Relaxed structures from a DFT study of a free-standing 0.58 nm diameter [010] nanowire of IrSi (Pnma); 6 atoms per repeat

They can include metastable forms, forms that only their symmetry keeps from distorting, and reference structures, such as a clean host or a free molecule. Many lattices were held, and may come from another functional.

A wire (3 Ir and 3 Si atoms), relaxed in PBEsol:
6
Lattice="3.2566 0 0 0 16.3 0 0 -8.15 14.1162" pbc="T F F"
Ir 2.442 3.467 4.9
Si 0.814 4.438 6.176
Si 2.442 2.305 6.816
Ir 0.814 6.196 7.587
Ir 0.814 3.102 8.249
Si 2.442 4.942 8.62

A wire (3 Ir and 3 Si atoms, net moment 0.4 μB), relaxed in r2SCAN:
6
Lattice="3.2566 0 0 0 16.3 0 0 -8.15 14.1162" pbc="T F F"
Ir 2.442 3.47 4.893
Si 0.814 4.427 6.173
Si 2.442 2.311 6.814
Ir 0.814 6.187 7.579
Ir 0.814 3.099 8.245
Si 2.442 4.955 8.645
